Relaxed structures: Fm-3m Ag(110) on I-42d ZnGeAs2(101)

6 cells of Ag(110) on 2 of ZnGeAs2(101), with [1-10] along [010]; the film is strained by +2.2% and −2.1% in the plane and −0.4% along its normal. The learned potential PET-MAD placed the film on the substrate, for up to three pairs of terminations. DFT then relaxed up to 6 Å on each side of the interface, with the rest of the substrate held and the rest of the film rigid, and the same atoms of each slab alone.

The interface (Ag48As40Ge20Zn20), relaxed in r2SCAN+rVV10:
128
Lattice="5.655 0 0 0 12.5163 0 0 0 50.4" pbc="T T F"
As 1.782 1.781 7.089
Zn 0.07 0.329 7.606
Zn 0.447 3.404 8.318
As 1.59 5.558 8.454
As 4.089 11.472 8.543
Ge 2.817 0.983 9.144
As 1.464 9.242 9.556
Ge 0.309 7.188 9.652
As 4.263 2.873 9.814
Ge 2.864 4.763 10.395
Ge 5.639 11.012 10.408
As 1.414 0.39 11.075
As 4.168 6.7 11.125
Zn 2.746 8.642 11.624
Zn 0.025 2.287 11.703
As 1.433 4.185 12.312
As 4.24 10.441 12.326
Zn 0 6.064 12.95
Zn 2.828 12.322 12.95
As 4.241 1.691 13.584
As 1.414 7.95 13.584
Ge 2.828 3.574 14.211
Ge 0 9.832 14.211
As 4.238 5.458 14.842
As 1.41 11.716 14.842
Ge 0 1.083 15.472
Ge 2.828 7.342 15.472
As 1.414 2.966 16.1
As 4.241 9.224 16.1
Zn 0 4.851 16.733
Zn 2.828 11.109 16.733
As 4.245 0.477 17.364
As 1.417 6.735 17.364
Zn 2.828 2.361 17.995
Zn 0 8.619 17.995
As 4.241 4.247 18.628
As 1.414 10.505 18.628
Ge 2.828 6.129 19.256
Ge 0 12.387 19.256
As 1.41 1.754 19.887
As 4.238 8.013 19.887
Ge 0 3.638 20.517
Ge 2.828 9.897 20.517
As 1.414 5.521 21.145
As 4.241 11.779 21.145
Zn 2.828 1.148 21.778
Zn 0 7.406 21.778
As 4.245 3.032 22.409
As 1.417 9.29 22.409
Zn 2.828 4.916 23.04
Zn 0 11.174 23.04
As 1.414 0.543 23.674
As 4.241 6.801 23.674
Ge 0 2.426 24.301
Ge 2.828 8.684 24.301
As 1.41 4.309 24.931
As 4.238 10.568 24.931
Ge 0 6.194 25.562
Ge 2.828 12.452 25.562
As 4.241 1.818 26.189
As 1.414 8.076 26.189
Zn 2.804 3.671 26.833
Zn 0.057 10.015 26.774
As 4.255 5.544 27.437
As 1.41 11.906 27.466
Zn 2.923 7.471 27.994
Zn 5.608 1.233 28.172
As 4.171 9.46 28.556
As 1.472 3.043 28.777
Ge 0.005 4.887 29.314
Ge 2.851 11.352 29.366
As 1.345 6.896 29.797
As 4.264 0.64 30.189
Ge 0.023 8.928 30.335
Ge 2.595 2.357 30.891
As 4.266 4.216 31.23
As 1.348 10.74 31.214
Zn 3.221 6.404 31.367
Ag 4.452 11.246 32.203
Zn 0.983 7.076 32.38
As 4.472 8.275 32.366
Ag 2.093 1.203 33.243
Ag 4.936 1.214 33.266
Ag 2.25 9.523 33.345
Ag 2.181 5.087 33.499
Ag 5.037 5.165 33.503
Ag 0.638 11.552 34.63
Ag 0.699 3.102 34.844
Ag 3.443 7.339 34.812
Ag 3.468 11.625 34.782
Ag 3.539 3.113 34.863
Ag 0.637 7.403 34.878
Ag 4.916 1.049 36.215
Ag 2.062 1.07 36.222
Ag 2.045 9.49 36.19
Ag 4.87 9.499 36.162
Ag 2.056 5.245 36.284
Ag 4.883 5.268 36.276
Ag 3.473 7.386 37.646
Ag 0.644 11.517 37.636
Ag 0.636 3.165 37.683
Ag 3.474 3.159 37.685
Ag 0.64 7.385 37.673
Ag 3.469 11.518 37.664
Ag 2.055 1.095 39.097
Ag 4.882 1.095 39.097
Ag 2.055 5.268 39.097
Ag 4.882 5.268 39.097
Ag 2.055 9.44 39.097
Ag 4.882 9.44 39.097
Ag 0.644 3.182 40.51
Ag 3.472 3.182 40.51
Ag 0.644 7.354 40.51
Ag 3.472 7.354 40.51
Ag 0.644 11.526 40.51
Ag 3.472 11.526 40.51
Ag 2.054 1.095 42.012
Ag 4.882 1.095 42.012
Ag 2.054 5.267 42.012
Ag 4.882 5.267 42.012
Ag 2.054 9.44 42.012
Ag 4.882 9.44 42.012
Ag 0.638 3.181 43.317
Ag 3.466 3.181 43.317
Ag 0.638 7.353 43.317
Ag 3.466 7.353 43.317
Ag 0.638 11.525 43.317
Ag 3.466 11.525 43.317

The strained slab of Fm-3m Ag(110) alone (Ag48), relaxed in r2SCAN+rVV10:
48
Lattice="5.655 0 0 0 12.5163 0 0 0 23.04" pbc="T T F"
Ag 2.055 1.1 6.581
Ag 4.883 1.099 6.582
Ag 2.053 5.27 6.581
Ag 4.88 5.27 6.581
Ag 2.056 9.44 6.58
Ag 4.883 9.441 6.581
Ag 0.641 3.184 7.888
Ag 3.469 3.184 7.888
Ag 0.642 7.355 7.887
Ag 3.47 7.355 7.887
Ag 0.645 11.527 7.884
Ag 3.472 11.527 7.884
Ag 2.056 1.096 9.392
Ag 4.884 1.094 9.393
Ag 2.061 5.269 9.393
Ag 4.888 5.269 9.393
Ag 2.057 9.442 9.391
Ag 4.884 9.442 9.392
Ag 0.643 3.181 10.799
Ag 3.471 3.181 10.799
Ag 0.643 7.355 10.799
Ag 3.471 7.355 10.799
Ag 0.641 11.526 10.799
Ag 3.468 11.526 10.799
Ag 2.054 1.095 12.24
Ag 4.882 1.095 12.24
Ag 2.054 5.268 12.24
Ag 4.882 5.268 12.24
Ag 2.054 9.44 12.24
Ag 4.882 9.44 12.24
Ag 0.644 3.182 13.653
Ag 3.471 3.182 13.653
Ag 0.644 7.354 13.653
Ag 3.471 7.354 13.653
Ag 0.644 11.526 13.653
Ag 3.471 11.526 13.653
Ag 2.054 1.095 15.155
Ag 4.881 1.095 15.155
Ag 2.054 5.268 15.155
Ag 4.881 5.268 15.155
Ag 2.054 9.44 15.155
Ag 4.881 9.44 15.155
Ag 0.638 3.181 16.46
Ag 3.465 3.181 16.46
Ag 0.638 7.353 16.46
Ag 3.465 7.353 16.46
Ag 0.638 11.525 16.46
Ag 3.465 11.525 16.46
